Relaxed structures: P63/mmc BaNiO3(11-20) on F-43m CdTe(110)

2 cells of BaNiO3(11-20) on 3 of CdTe(110), with [0001] along [1-10]; the film is strained by +0.7% and −3.1% in the plane and +0.5% along its normal. The learned potential PET-MAD placed the film on the substrate, for up to three pairs of terminations. DFT then relaxed up to 6 Å on each side of the interface, with the rest of the substrate held and the rest of the film rigid, and the same atoms of each slab alone.

The strained slab of P63/mmc BaNiO3(11-20) alone (32 Ba, 32 Ni and 96 O atoms), relaxed in r2SCAN+rVV10:
160
Lattice="4.6152 0 0 0 19.5807 0 0 0 35.84" pbc="T T F"
O 4.165 3.98 6.897
O 1.858 5.41 6.896
O 4.165 13.77 6.897
O 1.858 15.2 6.896
Ba 4.167 1.705 8.133
O 1.858 3.222 8.11
Ni 0.704 4.695 8.082
Ni 3.011 4.695 8.082
O 4.165 6.168 8.11
Ba 1.859 7.685 8.133
Ba 4.167 11.496 8.133
O 1.858 13.012 8.11
Ni 0.704 14.486 8.082
Ni 3.011 14.485 8.082
O 4.165 15.959 8.11
Ba 1.859 17.475 8.133
O 4.165 3.937 9.398
O 1.858 5.453 9.397
O 4.165 13.727 9.398
O 1.858 15.243 9.397
O 1.861 0.517 9.505
O 4.169 8.873 9.505
O 1.861 10.308 9.505
O 4.169 18.663 9.505
O 4.169 1.251 10.802
O 1.861 8.139 10.802
Ni 0.708 9.59 10.784
Ni 3.015 9.59 10.784
O 4.169 11.041 10.802
O 1.861 17.93 10.802
Ni 0.708 19.381 10.784
Ni 3.015 19.381 10.784
Ba 1.86 3.106 10.863
Ba 4.168 6.284 10.863
Ba 1.86 12.897 10.863
Ba 4.168 16.074 10.863
O 1.861 0.514 12.048
O 4.169 8.876 12.048
O 1.861 10.305 12.048
O 4.169 18.666 12.048
O 4.169 3.975 12.421
O 1.863 5.415 12.422
O 4.169 13.765 12.421
O 1.863 15.206 12.422
Ba 4.17 1.434 13.685
O 1.861 3.246 13.687
Ni 0.708 4.695 13.685
Ni 3.016 4.695 13.685
O 4.171 6.144 13.684
Ba 1.863 7.957 13.686
Ba 4.17 11.224 13.685
O 1.861 13.036 13.687
Ni 0.708 14.485 13.685
Ni 3.016 14.486 13.685
O 4.171 15.935 13.684
Ba 1.863 17.747 13.686
O 4.169 3.974 14.949
O 1.863 5.417 14.948
O 4.169 13.765 14.949
O 1.863 15.207 14.948
O 1.863 0.52 15.245
O 4.169 8.87 15.245
O 1.863 10.31 15.245
O 4.169 18.661 15.245
O 4.171 1.249 16.507
Ba 1.863 3.061 16.509
Ba 4.17 6.329 16.508
O 1.861 8.141 16.51
Ni 0.708 9.59 16.508
Ni 3.016 9.591 16.508
O 4.171 11.039 16.507
Ba 1.863 12.852 16.509
Ba 4.17 16.119 16.508
O 1.861 17.931 16.51
Ni 0.708 19.38 16.508
Ni 3.016 19.381 16.508
O 1.863 0.521 17.771
O 4.169 8.87 17.772
O 1.863 10.312 17.771
O 4.169 18.66 17.772
O 4.169 3.975 18.068
O 1.863 5.415 18.068
O 4.169 13.765 18.068
O 1.863 15.206 18.068
Ba 4.17 1.434 19.331
O 1.861 3.246 19.334
Ni 0.708 4.695 19.331
Ni 3.016 4.695 19.332
O 4.171 6.144 19.33
Ba 1.863 7.957 19.332
Ba 4.17 11.224 19.331
O 1.861 13.036 19.334
Ni 0.708 14.485 19.331
Ni 3.016 14.486 19.332
O 4.171 15.935 19.33
Ba 1.863 17.747 19.332
O 4.169 3.974 20.595
O 1.863 5.417 20.595
O 4.169 13.765 20.595
O 1.863 15.207 20.595
O 1.863 0.52 20.892
O 4.169 8.87 20.891
O 1.863 10.31 20.892
O 4.169 18.661 20.891
O 4.171 1.249 22.153
Ba 1.863 3.061 22.155
Ba 4.17 6.329 22.154
O 1.861 8.141 22.157
Ni 0.708 9.59 22.155
Ni 3.016 9.591 22.155
O 4.171 11.039 22.153
Ba 1.863 12.852 22.155
Ba 4.17 16.119 22.154
O 1.861 17.931 22.157
Ni 0.708 19.38 22.155
Ni 3.016 19.381 22.155
O 1.863 0.521 23.418
O 4.169 8.87 23.418
O 1.863 10.312 23.418
O 4.169 18.66 23.418
O 4.17 3.979 23.83
O 1.863 5.41 23.831
O 4.17 13.77 23.83
O 1.863 15.201 23.831
Ba 4.171 1.392 24.952
Ba 1.857 7.997 24.953
Ba 4.171 11.182 24.952
Ba 1.857 17.787 24.953
O 1.861 3.236 25.08
Ni 0.707 4.695 25.098
Ni 3.015 4.695 25.097
O 4.171 6.152 25.076
O 1.861 13.026 25.08
Ni 0.707 14.485 25.098
Ni 3.015 14.485 25.097
O 4.171 15.943 25.076
O 4.168 3.971 26.384
O 1.862 5.42 26.382
O 4.168 13.762 26.384
O 1.862 15.21 26.382
O 1.855 0.553 26.459
O 4.162 8.835 26.458
O 1.855 10.344 26.459
O 4.162 18.626 26.458
O 4.161 1.281 27.735
Ba 1.864 2.797 27.712
Ba 4.161 6.597 27.715
O 1.852 8.111 27.736
O 4.161 11.072 27.735
Ba 1.864 12.587 27.712
Ba 4.161 16.387 27.715
O 1.852 17.901 27.736
Ni 0.698 9.592 27.772
Ni 3.006 9.591 27.772
Ni 0.698 19.382 27.772
Ni 3.006 19.382 27.772
O 1.854 0.527 28.963
O 4.159 8.861 28.961
O 1.854 10.318 28.963
O 4.159 18.652 28.961
